Relaxed surfaces of Ba15AgReW7O40 (Cm)

Miller indices refer to the conventional cell with roughly a = 14.9 Å, b = 11.4 Å, c = 11.5 Å, beta = 90.0°. A slab's termination, or an adsorbate's site, needn't be the most stable one. Unless it was free, the lattice is the bulk crystal's, which may come from another functional.

A (001) slab (1 Ag, 15 Ba, 40 O, 1 Re and 7 W atoms), relaxed in r2SCAN with the first 24 atoms held:
64
Lattice="9.3519 0 0 -2.3019 9.0642 0 0 0 26.4658" pbc="T T F"
Ba -0.016 3.699 11.348
Ba 3.461 8.169 11.348
O 7.891 1.136 11.394
O 1.948 5.759 11.408
O -1.239 6.305 11.642
O 0.634 8.713 11.642
O 4.589 1.817 11.726
O 6.419 4.169 11.726
O 1.99 2.057 12.591
O 5.546 6.629 12.591
Ba -1.972 8.808 12.81
Ba 3.679 4.412 12.895
Ag 0.765 6.679 13.242
Ba 6.764 2.013 13.65
O -0.746 4.18 13.906
O 2.815 8.758 13.906
O 0.146 1.745 14.848
O 5.395 8.493 14.848
O 1.869 3.865 14.896
O 3.764 6.301 14.896
O -0.54 7.694 14.905
Ba 3.099 1.24 15.024
O 5.042 3.352 15.04
Ba 6.611 5.756 15.024
Ba 1.576 2.423 8.069
Ba 5.09 6.941 8.069
O -2.263 9.034 8.125
O 3.54 4.52 8.163
O 6.757 0.305 9.029
O 8.417 2.44 9.029
O 0.909 4.855 9.022
O 2.569 6.988 9.022
O 3.423 1.094 9.304
O 6.832 5.477 9.304
Ba 5.591 2.926 9.428
Ba -0.252 7.47 9.407
W 8.453 0.699 9.591
W 2.598 5.253 9.612
O 0.996 1.06 10.349
O 6.268 7.838 10.349
O 2.688 3.368 10.418
O 4.447 5.63 10.418
W 2.915 1.4 11.103
W 6.411 5.895 11.103
W 0.167 3.488 15.362
W 3.711 8.044 15.362
O 5.747 0.989 16.09
O 7.506 3.25 16.09
O -0.024 5.48 16.147
O 1.733 7.739 16.147
Re -0.082 7.338 16.703
W 5.641 2.887 16.841
Ba 8.583 0.598 17.108
Ba 2.826 5.076 17.052
O 2.076 0.014 17.239
O 0.518 3.16 17.206
O 7.548 7.049 17.239
O 4.114 7.784 17.206
O 3.936 2.489 17.41
O 5.607 4.636 17.41
O 6.557 2.174 18.339
O 0.703 6.727 18.282
Ba 4.591 0.086 18.364
Ba 8.097 4.593 18.364

A (100) slab (2 Ag, 30 Ba, 80 O, 2 Re and 14 W atoms), relaxed in r2SCAN with the first 64 atoms held:
128
Lattice="11.4831 0 0 0 11.5124 0 0 0 31.651" pbc="T T F"
O 2.824 7.054 12.321
O 8.66 7.054 12.321
W 5.742 10.981 12.628
Ba 5.742 6.937 12.741
Ba 0 6.996 12.677
W 0 10.964 12.672
O 1.467 4.706 12.796
O 10.016 4.706 12.796
O 4.198 4.755 12.854
O 7.285 4.755 12.854
Ba 2.888 9.285 13.798
Ba 8.595 9.285 13.798
O 0 9.488 13.838
O 5.742 9.517 13.779
O 4.318 0.259 13.909
O 7.165 0.259 13.909
O 1.439 0.208 13.982
O 10.044 0.208 13.982
Ba 5.742 2.771 13.977
O 2.846 2.469 14.093
O 8.638 2.469 14.093
Ba 0 2.689 14.2
W 2.893 1.01 15.243
W 8.59 1.01 15.243
O 1.305 7.113 15.323
O 10.178 7.113 15.323
O 4.354 7.286 15.281
O 7.129 7.286 15.281
Ba 2.881 4.922 15.433
Ba 8.602 4.922 15.433
O 5.742 4.942 15.671
O 0 4.812 15.983
O 2.941 10.727 15.986
O 8.542 10.727 15.986
O 1.525 1.554 16.333
O 4.252 1.637 16.306
O 7.231 1.637 16.306
O 9.958 1.554 16.333
W 5.742 6.76 16.371
Ba 0 10.833 16.353
Ba 5.742 10.842 16.37
Re 0 6.634 16.499
O 0 8.247 17.389
O 5.742 8.304 17.427
Ba 2.892 8.496 17.483
Ba 8.591 8.496 17.483
Ag 0 3.175 17.661
O 4.32 6.048 17.705
O 7.163 6.048 17.705
O 1.418 6.116 17.761
O 10.065 6.116 17.761
Ba 5.742 3.586 17.872
O 2.9 3.844 17.992
O 8.583 3.844 17.992
Ba 2.831 1.299 18.903
Ba 8.652 1.299 18.903
O 1.371 10.481 18.945
O 10.113 10.481 18.945
O 4.371 10.483 18.987
O 7.112 10.483 18.987
W 2.886 5.319 19.11
W 8.597 5.319 19.11
O 0 1.363 19.187
O 5.742 1.351 19.335
O 4.42 6.922 7.976
O 7.063 6.922 7.976
O 1.44 7.17 7.952
O 10.043 7.17 7.952
Ba 2.811 4.877 8.279
Ba 8.672 4.877 8.279
O 0 4.821 8.374
O 5.742 4.636 8.749
W 0 6.68 8.908
Re 5.742 6.488 9.066
Ba 2.79 8.414 10.034
Ba 8.693 8.414 10.034
O 5.742 7.948 10.111
O 0 8.063 10.133
O 1.479 5.886 10.331
O 10.004 5.886 10.331
Ag 5.742 3.141 10.418
O 4.227 5.908 10.386
O 7.257 5.908 10.386
O 2.789 3.612 10.632
O 8.694 3.612 10.632
Ba 0 3.662 10.683
O 1.398 10.378 11.65
O 4.349 10.394 11.606
O 7.134 10.394 11.606
O 10.085 10.378 11.65
Ba 2.891 1.179 11.733
Ba 8.592 1.179 11.733
W 2.877 5.221 11.707
W 8.606 5.221 11.707
O 5.742 1.323 11.773
O 0 1.261 11.946
O 2.909 7.196 19.715
O 8.574 7.196 19.715
Ba 0 7.077 19.91
Ba 5.742 7.136 19.862
W 0 11.115 20.029
O 4.306 4.838 20.119
O 7.177 4.838 20.119
W 5.742 11.1 20.077
O 1.51 4.893 20.188
O 9.973 4.893 20.188
O 0 9.511 21.16
O 5.742 9.478 21.207
Ba 2.864 9.557 21.152
Ba 8.619 9.557 21.152
O 1.367 0.306 21.288
O 10.116 0.306 21.288
O 2.927 2.442 21.315
O 8.556 2.442 21.315
O 4.374 0.246 21.377
O 7.109 0.246 21.377
Ba 0 2.948 21.429
Ba 5.742 2.936 21.606
W 2.873 1.225 22.69
W 8.61 1.225 22.69
O 2.813 10.939 23.351
O 8.67 10.939 23.351
Ba 0 11.148 23.548
O 1.442 1.839 23.57
O 4.282 1.789 23.641
O 7.201 1.789 23.641
O 10.041 1.839 23.57
Ba 5.742 11.097 23.568

A (201) slab (2 Ag, 30 Ba, 80 O, 2 Re and 14 W atoms), relaxed in r2SCAN with the first 54 atoms held:
128
Lattice="11.4831 0 0 -5.7416 13.5806 0 0 0 27.549" pbc="T T F"
W -2.886 11.16 11.49
W 2.886 11.16 11.49
O 5.742 0.973 11.637
O 0 0.999 11.699
O 2.801 3.816 11.806
O 8.682 3.816 11.806
Ba 2.85 1.13 11.851
Ba 8.633 1.13 11.851
O -2.896 7.577 11.987
O 2.896 7.577 11.987
Ba 0 7.894 12.053
O -4.274 10.16 12.113
O 4.274 10.16 12.113
Ba 0 3.705 12.192
Ba 5.742 3.706 12.173
W 2.849 5.728 12.159
W 8.634 5.728 12.159
Ba 5.742 7.704 12.196
O -1.543 10.17 12.189
O 1.543 10.17 12.189
O -2.918 12.389 12.991
O 2.918 12.389 12.991
Ba 0 12.062 13.28
Ba 5.742 12.146 13.259
O 4.216 5.592 13.37
O 7.267 5.592 13.37
O -1.49 5.676 13.392
O 1.49 5.676 13.392
O 1.371 1.981 14.194
O 4.371 2.002 14.157
O 7.112 2.002 14.157
O 10.112 1.981 14.194
Ba -2.86 8.908 14.445
Ba 2.86 8.908 14.445
O 0 8.795 14.655
O 5.742 8.517 14.846
W 0 1.899 15.411
W 5.742 1.938 15.383
Ba 2.91 3.981 15.388
Ba 8.573 3.981 15.388
Ag 5.742 6.231 15.365
Ba -2.853 13.459 15.443
Ba 2.853 13.459 15.443
O -4.436 10.807 15.543
O 4.436 10.807 15.543
O 0 0.027 15.588
O 5.742 0.083 15.554
O -1.388 10.975 15.602
O 1.388 10.975 15.602
O 5.742 3.88 15.662
O 0 3.79 15.78
Ba 0 6.461 15.766
O 2.842 6.612 16.007
O 8.641 6.612 16.007
O 4.341 5.911 7.983
O 7.142 5.911 7.983
O -1.402 5.952 7.988
O 1.402 5.952 7.988
Ba -2.897 12.76 8.432
Ba 2.897 12.76 8.432
O 5.742 12.699 8.471
O 0 12.348 8.693
Ba 2.861 3.897 9.059
Ba 8.622 3.897 9.059
W 5.742 5.829 9.098
W 0 5.853 9.105
Ag 0 10.142 9.205
O 4.419 1.1 9.274
O 7.064 1.1 9.274
Ba -2.84 7.754 9.272
Ba 2.84 7.754 9.272
O 1.444 1.307 9.358
O 10.039 1.307 9.358
O 5.742 4.007 9.414
O 0 4.051 9.361
O 0 7.952 9.434
O 5.742 7.769 9.541
Ba 5.742 10.413 9.727
O -2.949 10.486 9.712
O 2.949 10.486 9.712
W 0 0.37 9.929
Re 5.742 0.132 9.994
O 4.261 5.785 10.681
O 7.222 5.785 10.681
O -1.421 5.88 10.668
O 1.421 5.88 10.668
O -4.292 12.524 10.706
O 4.292 12.524 10.706
O -1.463 12.543 10.794
O 1.463 12.543 10.794
Re 5.742 9.748 16.248
W 0 9.923 16.213
O 1.408 1.766 16.897
O 10.075 1.766 16.897
O 4.336 1.851 16.854
O 7.147 1.851 16.854
O -1.389 8.638 16.964
O 1.389 8.638 16.964
O 4.352 8.644 17.039
O 7.131 8.644 17.039
W -2.866 7.152 17.784
W 2.866 7.152 17.784
O 5.742 10.639 17.945
Ba -2.857 10.747 17.952
O 0 10.685 18.011
Ba 2.857 10.747 17.952
O 2.829 3.603 18.132
O 8.654 3.603 18.132
O -2.84 13.406 18.071
O 2.84 13.406 18.071
O -1.42 6.243 18.341
O 1.42 6.243 18.341
Ba 0 13.531 18.274
Ba 5.742 13.509 18.284
Ba 5.742 3.829 18.411
O 4.257 6.228 18.424
O 7.226 6.228 18.424
W 2.866 1.805 18.471
W 8.618 1.805 18.471
Ba 0 3.749 18.533
O -2.843 8.456 19.182
O 2.843 8.456 19.182
Ba 5.742 8.174 19.294
Ba 0 8.281 19.273
O 1.478 1.699 19.601
O 4.283 1.747 19.563
O 7.201 1.747 19.563
O 10.005 1.699 19.601

A (20-1) slab (2 Ag, 30 Ba, 80 O, 2 Re and 14 W atoms), relaxed in r2SCAN with the first 54 atoms held:
128
Lattice="11.4831 0 0 5.7416 13.7703 0 0 0 27.4485" pbc="T T F"
O 11.483 2.06 11.607
Ba 2.853 1.874 11.747
Ba 8.63 1.874 11.747
O 5.742 2.068 11.672
O 8.66 12.97 11.696
O 14.307 12.97 11.696
O 9.993 6.481 11.793
O 12.973 6.481 11.793
O 4.216 6.426 11.86
O 7.267 6.426 11.86
O 8.641 9.248 12.034
O 14.325 9.248 12.034
Ba 11.483 13.112 12.028
Ag 5.742 8.506 12.112
Ba 11.483 8.966 12.071
Ba 5.742 13.096 12.114
W 8.627 11.093 12.186
W 14.339 11.093 12.186
O 2.801 4.264 12.821
O 8.682 4.264 12.821
Ba 5.742 4.551 13.075
Ba 11.483 4.568 13.084
O 10.016 11.242 13.355
O 12.95 11.242 13.355
O 7.285 11.315 13.378
O 15.681 11.315 13.378
O 1.388 0.982 14.071
O 10.096 0.982 14.071
O 4.436 0.859 14.199
O 7.047 0.859 14.199
Ba 8.573 7.588 14.167
Ba 14.393 7.588 14.167
O 5.742 7.794 14.372
O 11.483 7.864 14.504
W 11.483 1.122 15.272
O 5.742 2.924 15.335
O 11.483 2.992 15.337
Ba 2.85 3.184 15.281
Ba 8.633 3.184 15.281
Re 5.742 1.084 15.448
Ba 5.742 10.242 15.389
O 4.371 5.643 15.451
O 7.112 5.643 15.451
O 10.112 5.668 15.485
O 12.854 5.668 15.485
Ba 8.602 12.839 15.466
Ba 14.364 12.839 15.466
O 8.638 10.049 15.65
O 14.329 10.049 15.65
Ba 11.483 10.292 15.622
O 5.742 12.982 15.656
W 5.742 6.731 16.021
O 11.483 13.04 15.989
W 11.483 6.74 16.068
O 10.058 10.658 7.95
O 12.908 10.658 7.95
O 4.424 10.577 8.073
O 7.059 10.577 8.073
Ba 2.891 3.61 8.271
Ba 8.592 3.61 8.271
O 11.483 3.77 8.32
O 5.742 3.801 8.384
W 11.483 10.797 9.036
Ba 8.678 12.775 9.023
Ba 14.288 12.775 9.023
Re 5.742 10.815 9.242
O 11.483 12.63 9.229
O 1.428 1.596 9.287
O 4.323 1.611 9.335
O 7.16 1.611 9.335
O 10.055 1.596 9.287
O 5.742 12.616 9.26
O 2.893 6.052 9.43
O 8.59 6.052 9.43
Ba 11.483 6.167 9.455
O 11.483 8.828 9.491
Ba 8.603 8.921 9.457
Ba 14.363 8.921 9.457
Ba 5.742 6.207 9.588
W 11.483 2.575 9.802
O 5.742 8.931 9.802
W 5.742 2.601 9.863
O 10.014 4.054 10.512
O 12.953 4.054 10.512
O 4.273 4.051 10.573
O 7.21 4.051 10.573
O 10.039 10.901 10.627
O 12.928 10.901 10.627
O 7.191 11 10.643
O 15.775 11 10.643
W 2.847 5.366 11.254
W 8.636 5.366 11.254
O 1.398 1.306 16.75
O 10.085 1.306 16.75
O 4.356 8.047 16.685
O 7.127 8.047 16.685
O 4.337 1.349 16.762
O 7.147 1.349 16.762
O 10.081 8.053 16.782
O 12.885 8.053 16.782
W 8.597 9.528 17.452
W 14.369 9.528 17.452
Ba 2.875 5.974 17.807
O 5.742 6.042 17.83
Ba 8.608 5.974 17.807
O 2.873 3.281 17.919
O 8.611 3.281 17.919
O 11.483 6.057 17.881
O 7.168 10.524 17.932
O 15.799 10.524 17.932
O 10.002 10.486 18.002
O 12.964 10.486 18.002
Ba 11.483 3.216 18.091
O 8.506 13.31 18.078
O 14.461 13.31 18.078
Ba 5.742 3.186 18.21
W 2.848 1.329 18.407
W 8.635 1.329 18.407
Ba 5.742 13.081 18.39
Ag 11.483 13.395 18.413
O 8.533 8.326 18.933
O 14.434 8.326 18.933
Ba 5.742 8.54 18.997
Ba 11.483 8.579 19.043
O 4.268 1.419 19.485
O 7.215 1.419 19.485
O 1.448 1.472 19.498
O 10.035 1.472 19.498
